Relaxed structures from a DFT study of an adlayer of Me-amd on Co/Si-terminated CoSi2(110)

They can include metastable forms and reference structures, such as a clean host or a free molecule. Learned potentials proposed many of the starting structures, and made any amorphous part.

A slab (C16Co30H36N8Si60), relaxed in rev-vdW-DF2 with the first 54 atoms held:
150
Lattice="11.3475 0 0 -3.7825 10.6985 0 0 0 25" pbc="T T F"
Co 0 0 6
Si 6.935 0.446 6
Si 9.456 1.337 6
Co 5.043 1.783 6
Si 0.63 2.229 6
Si 3.152 3.12 6
Co -1.261 3.566 6
Si 5.674 4.012 6
Si 8.195 4.904 6
Co 3.783 5.349 6
Si -0.63 5.795 6
Si 1.891 6.687 6
Co -2.522 7.132 6
Si 4.413 7.578 6
Si 6.935 8.47 6
Co 2.522 8.915 6
Si -1.891 9.361 6
Si 0.63 10.253 6
Si 1.261 0.446 7.891
Co 8.195 0.892 7.891
Si 3.783 1.337 7.891
Si 6.304 2.229 7.891
Co 1.891 2.675 7.891
Si 8.826 3.12 7.891
Si 0 4.012 7.891
Co 6.935 4.458 7.891
Si 2.522 4.904 7.891
Si 5.043 5.795 7.891
Co 0.63 6.241 7.891
Si 7.565 6.687 7.891
Si -1.261 7.578 7.891
Co 5.674 8.024 7.891
Si 1.261 8.47 7.891
Si 3.782 9.361 7.891
Co -0.63 9.807 7.891
Si 6.304 10.253 7.891
Co 0 0 9.783
Si 6.935 0.446 9.783
Si 9.456 1.337 9.783
Co 5.043 1.783 9.783
Si 0.63 2.229 9.783
Si 3.152 3.12 9.783
Co -1.261 3.566 9.783
Si 5.674 4.012 9.783
Si 8.195 4.904 9.783
Co 3.783 5.349 9.783
Si -0.63 5.795 9.783
Si 1.891 6.687 9.783
Co -2.522 7.132 9.783
Si 4.413 7.578 9.783
Si 6.935 8.47 9.783
Co 2.522 8.915 9.783
Si -1.891 9.361 9.783
Si 0.63 10.253 9.783
Si 1.279 0.463 11.62
Si 2.49 4.943 11.646
Si 5.051 5.825 11.629
Co 0.596 6.262 11.584
Co 5.675 8.015 11.579
Si 6.294 10.228 11.627
Si 3.803 1.354 11.707
Si 6.285 2.213 11.684
Co 1.903 2.707 11.746
Si 8.861 3.119 11.729
Si -0.044 4.032 11.72
Co 6.968 4.443 11.731
Si 7.585 6.697 11.716
Si -1.294 7.555 11.698
Si 1.3 8.454 11.73
Si 3.756 9.31 11.716
Co -0.589 9.817 11.736
Co 8.207 0.884 11.759
Si 5.502 4.05 13.348
Si -2.028 9.309 13.344
Si 6.826 0.357 13.417
Si 0.534 2.127 13.411
Co 7.557 10.658 13.449
Co 3.763 5.45 13.469
Si -0.596 5.865 13.522
Si 1.792 6.6 13.514
Si 4.529 7.604 13.539
Si 6.833 8.504 13.499
Si 9.502 1.374 13.621
Co 5.045 1.792 13.648
Si 3.204 3.185 13.566
Si 8.247 4.938 13.564
Si 0.669 10.213 13.598
Co -1.247 3.591 13.68
Co 8.801 7.155 13.67
Co 2.523 8.844 13.698
H 2.602 0.771 15.232
N 7.467 4.938 15.238
H 7.267 2.87 15.281
H 1.171 4.205 15.269
N 0.13 9.848 15.336
N 2.993 3.21 15.402
H 4.796 9.954 15.377
N 9.328 1.208 15.466
N 8.158 7.09 15.539
N 4.862 1.872 15.622
N 2.038 8.565 15.616
N 10.005 3.419 15.661
C 7.084 3.733 15.932
C -0.927 10.668 15.933
H 6.308 0.402 15.95
C 1.874 3.875 16.043
H -1.123 5.483 15.969
C 7.451 6.07 15.97
H 3.663 7.286 15.953
C 0.912 9.053 16.111
H 7.94 9.096 16.133
H -1.851 10.12 16.113
C 5.242 10.634 16.116
C 9.745 2.25 16.229
C 3.942 2.641 16.181
H 6.02 3.748 16.183
C 5.749 1.147 16.527
C 2.873 7.787 16.526
C 8.428 8.162 16.465
H -1.836 8.313 16.465
H 6.147 10.142 16.511
C -1.147 4.559 16.561
H 2.183 4.77 16.61
H 1.346 3.177 16.716
H 8.307 0.069 16.943
H 3.18 0.421 16.881
H 7.667 3.608 16.862
H 6.482 1.797 17.033
H 5.652 5.566 16.999
H -0.206 4.505 17.132
H 2.306 7.008 17.065
C 6.583 6.115 17.204
H 5.191 0.622 17.322
H 9.38 4.649 17.296
H 3.356 8.441 17.28
H 6.309 7.146 17.453
H 8.121 7.944 17.5
C 0.503 8.741 17.53
H 0.303 7.66 17.628
C 9.903 2.02 17.713
C 3.9 2.921 17.663
H 3.681 3.983 17.845
H -0.399 9.278 17.837
H 10.404 1.059 17.898
H 7.057 5.653 18.087
H 8.925 1.976 18.224
H 3.103 2.342 18.162
H 4.849 2.678 18.152
H -0.856 2.812 18.185
H 1.311 8.984 18.237

A slab (C16Co30H36N8Si60), relaxed in rev-vdW-DF2 with the first 54 atoms held:
150
Lattice="11.3475 0 0 -3.7825 10.6985 0 0 0 25" pbc="T T F"
Co 0 0 6
Si 6.935 0.446 6
Si 9.456 1.337 6
Co 5.043 1.783 6
Si 0.63 2.229 6
Si 3.152 3.12 6
Co -1.261 3.566 6
Si 5.674 4.012 6
Si 8.195 4.904 6
Co 3.783 5.349 6
Si -0.63 5.795 6
Si 1.891 6.687 6
Co -2.522 7.132 6
Si 4.413 7.578 6
Si 6.935 8.47 6
Co 2.522 8.915 6
Si -1.891 9.361 6
Si 0.63 10.253 6
Si 1.261 0.446 7.891
Co 8.195 0.892 7.891
Si 3.783 1.337 7.891
Si 6.304 2.229 7.891
Co 1.891 2.675 7.891
Si 8.826 3.12 7.891
Si 0 4.012 7.891
Co 6.935 4.458 7.891
Si 2.522 4.904 7.891
Si 5.043 5.795 7.891
Co 0.63 6.241 7.891
Si 7.565 6.687 7.891
Si -1.261 7.578 7.891
Co 5.674 8.024 7.891
Si 1.261 8.47 7.891
Si 3.782 9.361 7.891
Co -0.63 9.807 7.891
Si 6.304 10.253 7.891
Co 0 0 9.783
Si 6.935 0.446 9.783
Si 9.456 1.337 9.783
Co 5.043 1.783 9.783
Si 0.63 2.229 9.783
Si 3.152 3.12 9.783
Co -1.261 3.566 9.783
Si 5.674 4.012 9.783
Si 8.195 4.904 9.783
Co 3.783 5.349 9.783
Si -0.63 5.795 9.783
Si 1.891 6.687 9.783
Co -2.522 7.132 9.783
Si 4.413 7.578 9.783
Si 6.935 8.47 9.783
Co 2.522 8.915 9.783
Si -1.891 9.361 9.783
Si 0.63 10.253 9.783
Si 8.806 3.095 11.6
Si 0.037 4.045 11.604
Si 2.489 4.94 11.632
Co 0.613 6.292 11.569
Co 5.68 8.046 11.575
Si 1.247 0.425 11.718
Si 3.836 1.365 11.736
Si 6.283 2.216 11.726
Co 1.906 2.659 11.745
Co 6.888 4.449 11.704
Si 5.03 5.841 11.65
Si 7.57 6.7 11.669
Si -1.305 7.571 11.735
Si 1.302 8.486 11.732
Si 3.751 9.332 11.737
Si 6.347 10.243 11.698
Co 8.159 0.858 11.758
Co -0.633 9.815 11.818
Si 9.62 1.411 13.335
Si 8.325 4.838 13.332
Si 3.265 3.25 13.416
Co -1.208 3.568 13.414
Co 3.7 5.47 13.462
Si -0.543 5.741 13.478
Si 1.764 6.674 13.514
Si 4.503 7.616 13.495
Si 6.914 8.42 13.464
Si 0.79 10.344 13.453
Si 0.639 2.179 13.619
Si 5.612 4.136 13.558
Co 8.786 7.002 13.63
Si 6.977 0.413 13.686
Co 2.532 8.896 13.713
Si -1.952 9.211 13.659
Co 7.575 10.663 13.655
Co 5.114 1.893 13.771
H 6.636 6.466 15.204
H 1.45 4.309 15.34
H 8.013 2.419 15.393
N 5.779 4.565 15.363
N -1.436 9.023 15.439
H 2.885 0.337 15.488
N 7.574 0.377 15.457
N 0.885 2.298 15.457
N -0.015 0.18 15.623
N -2.147 6.833 15.573
N 5.217 2.362 15.745
N 2.825 8.987 15.667
H 8.509 4.871 15.858
C 6.038 5.889 15.921
H 5.972 9.548 15.948
C 8.121 1.579 16.09
C 1.338 3.528 16.102
H 5.109 6.452 16.108
C -1.581 7.877 16.144
C 0.412 1.278 16.221
C 5.386 3.59 16.207
H 1.381 7.569 16.165
C 3.473 9.995 16.22
C -0.908 10.16 16.151
H 9.196 1.471 16.311
H 3.035 6.993 16.349
H 7.565 8.882 16.303
H 5.208 0.393 16.363
C 9.145 5.608 16.365
C 6.95 9.792 16.388
H -1.204 5.144 16.462
C 2.383 7.875 16.497
H 0.119 9.946 16.461
H 2.32 3.394 16.592
C 4.998 1.372 16.783
H 0.613 3.896 16.849
H 6.609 5.812 16.857
H 7.588 1.843 17.018
H -1.501 10.411 17.048
H 3.96 1.383 17.161
H 8.739 5.782 17.376
H 6.803 10.019 17.454
C -1.112 7.8 17.581
H 2.341 8.113 17.572
C 0.4 1.485 17.718
H 5.662 1.522 17.652
C 5.109 3.948 17.651
H 4.732 4.975 17.728
H -0.559 6.866 17.748
C 3.848 9.976 17.686
H 8.349 0.064 17.933
H -0.46 8.63 17.866
H 4.301 9.009 17.948
H 1.322 1.986 18.042
H -0.442 2.131 18.02
H 4.361 3.279 18.09
H 0.322 0.544 18.271
H 6.021 3.881 18.27
H -1.975 7.795 18.269
H 2.961 10.112 18.326

A slab (C20Co30H45N10Si60), relaxed in rev-vdW-DF2 with the first 54 atoms held:
165
Lattice="11.3475 0 0 -3.7825 10.6985 0 0 0 25" pbc="T T F"
Co 0 0 6
Si 6.935 0.446 6
Si 9.456 1.337 6
Co 5.043 1.783 6
Si 0.63 2.229 6
Si 3.152 3.12 6
Co -1.261 3.566 6
Si 5.674 4.012 6
Si 8.195 4.904 6
Co 3.783 5.349 6
Si -0.63 5.795 6
Si 1.891 6.687 6
Co -2.522 7.132 6
Si 4.413 7.578 6
Si 6.935 8.47 6
Co 2.522 8.915 6
Si -1.891 9.361 6
Si 0.63 10.253 6
Si 1.261 0.446 7.891
Co 8.195 0.892 7.891
Si 3.783 1.337 7.891
Si 6.304 2.229 7.891
Co 1.891 2.675 7.891
Si 8.826 3.12 7.891
Si 0 4.012 7.891
Co 6.935 4.458 7.891
Si 2.522 4.904 7.891
Si 5.043 5.795 7.891
Co 0.63 6.241 7.891
Si 7.565 6.687 7.891
Si -1.261 7.578 7.891
Co 5.674 8.024 7.891
Si 1.261 8.47 7.891
Si 3.782 9.361 7.891
Co -0.63 9.807 7.891
Si 6.304 10.253 7.891
Co 0 0 9.783
Si 6.935 0.446 9.783
Si 9.456 1.337 9.783
Co 5.043 1.783 9.783
Si 0.63 2.229 9.783
Si 3.152 3.12 9.783
Co -1.261 3.566 9.783
Si 5.674 4.012 9.783
Si 8.195 4.904 9.783
Co 3.783 5.349 9.783
Si -0.63 5.795 9.783
Si 1.891 6.687 9.783
Co -2.522 7.132 9.783
Si 4.413 7.578 9.783
Si 6.935 8.47 9.783
Co 2.522 8.915 9.783
Si -1.891 9.361 9.783
Si 0.63 10.253 9.783
Si 1.307 0.465 11.581
Si 2.426 4.928 11.55
Si 5.057 5.82 11.616
Co 0.603 6.285 11.565
Si 6.287 10.238 11.646
Si 3.813 1.339 11.689
Si 6.295 2.196 11.672
Co 1.901 2.698 11.699
Si 8.874 3.119 11.734
Si -0.04 4.054 11.682
Co 6.984 4.441 11.718
Si 7.598 6.677 11.722
Si -1.285 7.557 11.69
Si 1.298 8.466 11.745
Si 3.73 9.323 11.74
Co -0.59 9.814 11.722
Co 8.204 0.879 11.768
Co 5.659 8.016 11.779
Si 5.478 3.994 13.248
Co 3.659 5.309 13.318
Si -1.994 9.3 13.341
Co 0.056 0.043 13.395
Si 6.807 0.357 13.427
Si 0.541 2.196 13.363
Si 3.19 3.093 13.528
Si 8.252 4.946 13.54
Si -0.532 5.85 13.499
Si 1.811 6.63 13.523
Si 6.994 8.502 13.487
Si 9.502 1.406 13.607
Si 4.348 7.489 13.583
Si 0.58 10.263 13.638
Co 5.046 1.782 13.653
Co -1.193 3.626 13.662
Co -2.459 7.128 13.702
Co 2.418 8.884 13.785
H 7.112 2.853 15.092
H 1.149 4.106 15.161
H 2.199 0.753 15.295
N 3.003 3.24 15.346
N 7.607 4.864 15.279
N 5.104 7.043 15.312
N 6.576 8.751 15.297
N -0.027 10.052 15.419
H 11.165 -0.001 15.495
N 9.273 1.32 15.465
H 3.567 5.651 15.461
H 4.315 10.283 15.503
N 4.876 1.957 15.618
N -1.144 3.435 15.645
N 8.713 6.83 15.662
N 1.865 8.781 15.74
H -2.854 9.333 15.668
H 5.19 5.009 15.791
C 7.191 3.621 15.87
C 4.537 5.871 15.945
C 7.493 9.675 15.915
C 1.843 3.812 15.956
H -0.347 5.342 15.976
C 5.878 7.881 16.014
H -1.186 8.227 16.047
C 2.73 0.166 16.056
H 6.186 0.426 16.062
C 3.956 2.74 16.15
C 8.025 5.808 16.141
C 8.637 0.241 16.201
C 9.849 2.298 16.215
C 0.772 9.328 16.233
H 3.622 7.898 16.294
H 6.215 3.716 16.353
C 5.688 1.245 16.578
H 1.357 3.059 16.598
H 7.91 3.275 16.622
C -0.732 4.495 16.557
H 2.055 4.716 16.556
C -1.812 7.543 16.618
H -1.777 10.25 16.594
C 2.658 8.09 16.733
H 5.578 10.341 16.748
H 3.155 0.84 16.803
H 7.936 0.635 16.945
H 4.337 5.995 17.021
H 2.203 7.126 17.038
H 7.399 9.744 17.009
H 6.451 1.874 17.061
H -1.573 4.839 17.157
H -1.145 6.863 17.175
H 0.033 4.196 17.287
H 5.081 0.833 17.399
H -2.38 8.116 17.374
C 5.824 7.985 17.521
C 3.936 3.067 17.627
C 7.717 5.606 17.612
H 2.814 8.692 17.648
C 10.067 2.081 17.697
H 6.636 5.464 17.746
C 0.445 9.178 17.706
H 3.427 4.018 17.819
H 5.197 8.844 17.809
H 9.911 1.043 18.003
H -0.251 2.361 17.971
H 4.956 3.134 18.029
H 8.183 4.701 18.028
H 5.381 7.105 17.99
H 0.484 8.121 18.002
H 6.812 8.136 17.965
H -0.543 9.569 17.963
H 3.409 2.295 18.215
H 8.042 6.452 18.224
H 9.399 2.713 18.308
H 1.184 9.703 18.331

A slab (C20Co30H45N10Si60), relaxed in rev-vdW-DF2 with the first 54 atoms held:
165
Lattice="11.3475 0 0 -3.7825 10.6985 0 0 0 25" pbc="T T F"
Co 0 0 6
Si 6.935 0.446 6
Si 9.456 1.337 6
Co 5.043 1.783 6
Si 0.63 2.229 6
Si 3.152 3.12 6
Co -1.261 3.566 6
Si 5.674 4.012 6
Si 8.195 4.904 6
Co 3.783 5.349 6
Si -0.63 5.795 6
Si 1.891 6.687 6
Co -2.522 7.132 6
Si 4.413 7.578 6
Si 6.935 8.47 6
Co 2.522 8.915 6
Si -1.891 9.361 6
Si 0.63 10.253 6
Si 1.261 0.446 7.891
Co 8.195 0.892 7.891
Si 3.783 1.337 7.891
Si 6.304 2.229 7.891
Co 1.891 2.675 7.891
Si 8.826 3.12 7.891
Si 0 4.012 7.891
Co 6.935 4.458 7.891
Si 2.522 4.904 7.891
Si 5.043 5.795 7.891
Co 0.63 6.241 7.891
Si 7.565 6.687 7.891
Si -1.261 7.578 7.891
Co 5.674 8.024 7.891
Si 1.261 8.47 7.891
Si 3.782 9.361 7.891
Co -0.63 9.807 7.891
Si 6.304 10.253 7.891
Co 0 0 9.783
Si 6.935 0.446 9.783
Si 9.456 1.337 9.783
Co 5.043 1.783 9.783
Si 0.63 2.229 9.783
Si 3.152 3.12 9.783
Co -1.261 3.566 9.783
Si 5.674 4.012 9.783
Si 8.195 4.904 9.783
Co 3.783 5.349 9.783
Si -0.63 5.795 9.783
Si 1.891 6.687 9.783
Co -2.522 7.132 9.783
Si 4.413 7.578 9.783
Si 6.935 8.47 9.783
Co 2.522 8.915 9.783
Si -1.891 9.361 9.783
Si 0.63 10.253 9.783
Si 1.332 0.473 11.582
Co 6.909 4.476 11.578
Co 0.661 6.203 11.595
Si 6.241 10.236 11.593
Co 8.126 0.916 11.732
Si 3.801 1.356 11.701
Si 6.247 2.263 11.72
Si 8.812 3.179 11.693
Si -0.064 4.026 11.719
Si 2.572 4.94 11.722
Si 5.013 5.752 11.716
Si 7.616 6.662 11.706
Si -1.246 7.515 11.693
Co 5.685 7.998 11.746
Si 1.309 8.412 11.716
Si 3.752 9.35 11.69
Co -0.563 9.777 11.715
Co 1.879 2.71 11.763
Co 0.015 0.021 13.322
Si 9.596 1.392 13.314
Si -2.016 9.326 13.313
Si 4.311 7.502 13.385
Si 6.832 0.346 13.516
Si 0.508 2.29 13.544
Si 3.212 3.234 13.456
Si 5.767 4.052 13.527
Si 8.058 4.878 13.518
Si -0.51 5.813 13.521
Si 7.07 8.458 13.502
Si 0.694 10.323 13.53
Si 1.817 6.558 13.587
Co 2.528 8.792 13.647
Co 5.001 1.873 13.662
Co 9.997 3.666 13.717
Co -2.463 7.042 13.696
Co 3.828 5.356 13.878
H 5.179 9.672 14.992
H 2.401 1.132 15.059
H 7.723 2.436 15.12
H -0.224 8.219 15.133
N 7.281 0.406 15.266
N 0.696 2.225 15.35
H 6.06 6.317 15.284
N 6.89 8.598 15.315
N 0.238 10.246 15.282
N 4.807 1.664 15.64
N 2.732 8.979 15.621
N -1.207 3.463 15.712
N 8.704 7.238 15.67
C 7.835 1.6 15.824
N 4.222 5.487 15.821
C -0.316 9.05 15.845
C 5.813 9.39 15.835
C 1.771 1.442 15.894
H 8.908 1.463 16.027
C 4.339 0.54 16.137
H 5.61 3.52 16.084
H 1.997 7.068 16.068
H -1.384 9.199 16.067
C 3.184 10.109 16.119
C -0.245 2.691 16.187
H 8.401 4.525 16.207
H -1.005 6.039 16.184
C 5.54 5.982 16.182
C 7.775 8.04 16.16
H 6.172 10.321 16.306
H 1.405 0.527 16.393
H 2.361 2.051 16.597
C 5.058 2.728 16.59
C 2.495 7.906 16.565
H 5.216 8.815 16.558
H 7.323 1.876 16.748
C 9.154 3.897 16.698
N 2.147 4.894 16.71
H 6.202 5.227 16.657
C -1.713 6.721 16.664
H 0.208 8.758 16.758
C 3.408 5.21 16.877
H 5.479 6.83 16.891
H 4.107 3.14 16.958
H 3.449 7.539 16.97
H 8.641 3.069 17.198
H -1.139 7.508 17.169
H 1.87 8.209 17.423
H 5.648 2.406 17.465
H 9.632 4.466 17.503
H 9.094 6.202 17.464
C 4.035 0.326 17.607
H 10.804 1.118 17.612
C -0.216 2.174 17.608
H 0.259 4.809 17.57
C 7.715 8.36 17.634
C 3.472 10.327 17.592
H 2.99 0.009 17.735
H 4.507 10.666 17.736
C 1.301 4.956 17.878
H 6.943 9.096 17.874
H 6.615 0.412 18.022
H 0.798 2.194 18.021
H -2.664 8.75 17.986
H 0.871 10.229 18.044
H 4.18 1.235 18.196
H 7.511 7.45 18.222
H 3.332 9.415 18.178
H -0.868 2.733 18.282
H 5.061 5.07 18.328
C 3.992 5.309 18.289
H 1.344 5.941 18.395
H 1.516 4.195 18.66
H 3.866 6.32 18.712
H 3.468 4.617 18.962

A slab (C20Co30H45N10Si60), relaxed in rev-vdW-DF2 with the first 54 atoms held:
165
Lattice="11.3475 0 0 -3.7825 10.6985 0 0 0 25" pbc="T T F"
Co 0 0 6
Si 6.935 0.446 6
Si 9.456 1.337 6
Co 5.043 1.783 6
Si 0.63 2.229 6
Si 3.152 3.12 6
Co -1.261 3.566 6
Si 5.674 4.012 6
Si 8.195 4.904 6
Co 3.783 5.349 6
Si -0.63 5.795 6
Si 1.891 6.687 6
Co -2.522 7.132 6
Si 4.413 7.578 6
Si 6.935 8.47 6
Co 2.522 8.915 6
Si -1.891 9.361 6
Si 0.63 10.253 6
Si 1.261 0.446 7.891
Co 8.195 0.892 7.891
Si 3.783 1.337 7.891
Si 6.304 2.229 7.891
Co 1.891 2.675 7.891
Si 8.826 3.12 7.891
Si 0 4.012 7.891
Co 6.935 4.458 7.891
Si 2.522 4.904 7.891
Si 5.043 5.795 7.891
Co 0.63 6.241 7.891
Si 7.565 6.687 7.891
Si -1.261 7.578 7.891
Co 5.674 8.024 7.891
Si 1.261 8.47 7.891
Si 3.782 9.361 7.891
Co -0.63 9.807 7.891
Si 6.304 10.253 7.891
Co 0 0 9.783
Si 6.935 0.446 9.783
Si 9.456 1.337 9.783
Co 5.043 1.783 9.783
Si 0.63 2.229 9.783
Si 3.152 3.12 9.783
Co -1.261 3.566 9.783
Si 5.674 4.012 9.783
Si 8.195 4.904 9.783
Co 3.783 5.349 9.783
Si -0.63 5.795 9.783
Si 1.891 6.687 9.783
Co -2.522 7.132 9.783
Si 4.413 7.578 9.783
Si 6.935 8.47 9.783
Co 2.522 8.915 9.783
Si -1.891 9.361 9.783
Si 0.63 10.253 9.783
Co 5.658 8.036 11.541
Si 3.764 1.314 11.606
Si 6.354 2.253 11.574
Si 7.544 6.708 11.633
Si 1.225 0.437 11.731
Co 8.19 0.883 11.665
Co 1.892 2.686 11.695
Si 8.916 3.096 11.728
Si -0.013 4.01 11.744
Co 6.978 4.46 11.738
Si 2.52 4.97 11.672
Si 5.055 5.798 11.674
Si -1.343 7.56 11.742
Si 1.294 8.468 11.676
Si 3.774 9.387 11.665
Si 6.32 10.277 11.698
Co 0.58 6.251 11.83
Co -0.664 9.773 11.767
Si 3.41 3.254 13.19
Si 0.864 10.334 13.269
Co 5.149 1.806 13.399
Si 8.366 4.846 13.423
Si 2.05 6.809 13.426
Si 4.507 7.614 13.43
Si 6.835 8.498 13.422
Si 9.394 1.368 13.533
Si 0.697 2.184 13.541
Si 5.718 4.019 13.612
Co 8.621 7.098 13.584
Co 2.629 8.976 13.619
Si -2.031 9.341 13.56
Co 11.264 0.008 13.671
Co 3.865 5.402 13.659
Si -0.75 5.887 13.683
Si 7.017 0.612 13.843
Co -1.13 3.536 13.782
H 3.148 1.241 14.876
H 0.224 8.609 15.117
H 5.311 9.913 15.137
N 1.525 2.527 15.172
N -1.612 9.573 15.335
H 7.795 3.103 15.36
N 5.932 4.011 15.443
N 3.23 10.13 15.391
N -0.615 6.309 15.501
N 8.521 6.92 15.544
C 2.762 1.925 15.642
N 4.143 5.45 15.63
H 1.336 5.601 15.557
N -0.487 3.47 15.701
H 6.45 6.739 15.676
N -3.607 10.678 15.655
H 3.546 2.673 15.847
H 3.02 7.165 15.927
H 4.562 8.522 15.909
C -0.325 9.194 15.865
C 4.534 9.613 15.851
H 9.781 1.028 16.128
C 0.723 3.099 16.086
C 7.019 3.322 16.104
H 0.258 10.092 16.087
C 5.063 4.691 16.209
C 0.634 6.155 16.196
C -1.726 6.647 16.208
C -2.528 10.112 16.166
C 7.281 7.144 16.268
H 9.18 4.462 16.365
H 1.083 7.136 16.418
H 7.086 8.226 16.386
H 6.688 2.365 16.533
C 3.545 6.416 16.53
C 2.457 10.403 16.546
C 10.627 0.56 16.642
H 2.603 1.335 16.553
N 5.534 0.778 16.654
C 9.889 3.726 16.732
H -0.394 8.578 16.771
H 4.768 10.032 16.835
H 7.441 3.968 16.882
H 9.323 2.808 16.969
H 0.538 5.605 17.14
H 4.317 6.927 17.133
H 2.828 5.973 17.244
H -0.225 1.326 17.253
H 7.272 6.671 17.263
H 2.277 3.783 17.377
H 6.459 10.506 17.351
C 1.302 3.284 17.474
H 3.075 8.507 17.459
H -1.029 4.086 17.678
C 5.166 4.611 17.716
C -1.708 6.704 17.724
C 2.531 9.418 17.697
C -2.345 10.061 17.667
C 4.874 1.018 17.925
H 4.325 1.966 17.878
H 1.491 2.327 17.98
H 5.676 3.7 18.041
H 1.512 9.148 18.014
H -1.409 9.59 17.971
H 1.414 0.367 18.112
H 0.673 3.88 18.139
H 5.724 5.47 18.124
H -0.693 6.755 18.134
H -2.258 7.578 18.081
H -3.18 9.51 18.131
H 4.148 0.23 18.202
H 4.17 4.634 18.179
H 9.15 5.821 18.163
H 3.015 9.888 18.57
H 5.595 1.088 18.763

A slab (C20Co30H45N10Si60), relaxed in rev-vdW-DF2 with the first 54 atoms held:
165
Lattice="11.3475 0 0 -3.7825 10.6985 0 0 0 25" pbc="T T F"
Co 0 0 6
Si 6.935 0.446 6
Si 9.456 1.337 6
Co 5.043 1.783 6
Si 0.63 2.229 6
Si 3.152 3.12 6
Co -1.261 3.566 6
Si 5.674 4.012 6
Si 8.195 4.904 6
Co 3.783 5.349 6
Si -0.63 5.795 6
Si 1.891 6.687 6
Co -2.522 7.132 6
Si 4.413 7.578 6
Si 6.935 8.47 6
Co 2.522 8.915 6
Si -1.891 9.361 6
Si 0.63 10.253 6
Si 1.261 0.446 7.891
Co 8.195 0.892 7.891
Si 3.783 1.337 7.891
Si 6.304 2.229 7.891
Co 1.891 2.675 7.891
Si 8.826 3.12 7.891
Si 0 4.012 7.891
Co 6.935 4.458 7.891
Si 2.522 4.904 7.891
Si 5.043 5.795 7.891
Co 0.63 6.241 7.891
Si 7.565 6.687 7.891
Si -1.261 7.578 7.891
Co 5.674 8.024 7.891
Si 1.261 8.47 7.891
Si 3.782 9.361 7.891
Co -0.63 9.807 7.891
Si 6.304 10.253 7.891
Co 0 0 9.783
Si 6.935 0.446 9.783
Si 9.456 1.337 9.783
Co 5.043 1.783 9.783
Si 0.63 2.229 9.783
Si 3.152 3.12 9.783
Co -1.261 3.566 9.783
Si 5.674 4.012 9.783
Si 8.195 4.904 9.783
Co 3.783 5.349 9.783
Si -0.63 5.795 9.783
Si 1.891 6.687 9.783
Co -2.522 7.132 9.783
Si 4.413 7.578 9.783
Si 6.935 8.47 9.783
Co 2.522 8.915 9.783
Si -1.891 9.361 9.783
Si 0.63 10.253 9.783
Si 3.792 1.313 11.614
Si 6.342 2.268 11.59
Co 5.691 8.028 11.554
Si 1.279 8.468 11.635
Si 3.832 9.377 11.588
Si 1.218 0.439 11.737
Co 8.161 0.899 11.693
Co 1.922 2.68 11.745
Si 8.877 3.128 11.707
Co 6.955 4.48 11.727
Si 2.556 4.95 11.69
Si 5.055 5.811 11.669
Si 7.57 6.708 11.666
Si -1.333 7.548 11.744
Si 6.312 10.267 11.678
Si -0.004 4.003 11.761
Co 0.609 6.244 11.838
Co -0.699 9.761 11.755
Si 3.486 3.194 13.24
Si 0.792 10.29 13.249
Si 9.461 1.378 13.439
Co 5.205 1.723 13.439
Si 8.313 4.87 13.446
Si 2.133 6.882 13.359
Si 6.857 8.489 13.44
Si 4.494 7.725 13.478
Co 2.661 9.073 13.497
Si 0.665 2.215 13.566
Co 3.914 5.425 13.642
Co 8.667 7.114 13.623
Si -1.993 9.36 13.595
Co 7.467 10.69 13.645
Si 5.738 3.954 13.669
Si -0.724 5.885 13.669
Co -1.22 3.53 13.751
Si 6.215 0.206 14.883
H 3.073 1.411 15.05
N 1.343 2.579 15.25
H 0.285 8.806 15.253
N -1.604 9.689 15.374
H 7.481 2.667 15.535
N 5.903 4.013 15.504
H 1.482 5.621 15.456
N -0.492 6.301 15.474
N 4.207 5.563 15.591
N 8.66 6.951 15.581
N -3.709 10.594 15.596
N -0.726 3.456 15.678
C 2.596 2.069 15.783
H 6.638 6.526 15.818
H 3.197 7.37 15.799
H 9.423 0.424 15.894
H 3.312 2.874 16.022
C -0.331 9.348 15.981
C 0.455 3.081 16.128
C 0.787 6.151 16.126
H 4.111 9.29 16.098
C 6.719 3.053 16.219
H 8.836 4.347 16.238
C 5.048 4.754 16.221
C -1.579 6.644 16.215
C -2.605 10.141 16.162
C 7.417 7.122 16.311
H 7.08 8.171 16.257
H 0.193 10.262 16.296
C 3.729 6.648 16.425
H 1.219 7.138 16.357
C 10.311 0.183 16.488
H 6.091 2.236 16.582
H 2.447 1.476 16.692
C 9.58 3.664 16.653
N 2.602 10.575 16.752
H 9.083 2.706 16.877
H 4.575 7.174 16.9
H -0.433 8.698 16.862
C 3.633 9.586 17.041
H 7.205 3.533 17.078
H 0.735 5.572 17.056
H 6.291 10.012 17.123
H 10.516 1.036 17.159
H 3.051 6.317 17.233
H 7.48 6.818 17.369
H 3.197 8.692 17.511
C 0.888 3.202 17.572
H 1.912 3.597 17.61
H -1.409 4.067 17.609
C 5.083 4.681 17.729
C -1.515 6.678 17.731
H 4.404 9.976 17.72
C -2.488 10.097 17.667
N 4.679 1.106 17.757
C 5.718 0.337 17.875
H -1.457 9.961 18.005
H 0.913 0.323 18.119
H 0.9 2.228 18.084
H 5.366 3.68 18.064
H 5.809 5.401 18.146
H -0.494 6.585 18.113
H -1.924 7.62 18.113
H -3.111 9.284 18.076
H 0.246 3.864 18.158
H 4.103 4.921 18.159
H 9.232 5.87 18.174
H 3.219 2.282 18.666
C 4.013 1.581 18.954
C 2.476 10.594 19.225
H 2.474 9.498 19.324
H 7.301 0.222 19.362
H 3.528 0.769 19.533
H 4.676 2.124 19.656
H 5.665 0.308 20.045
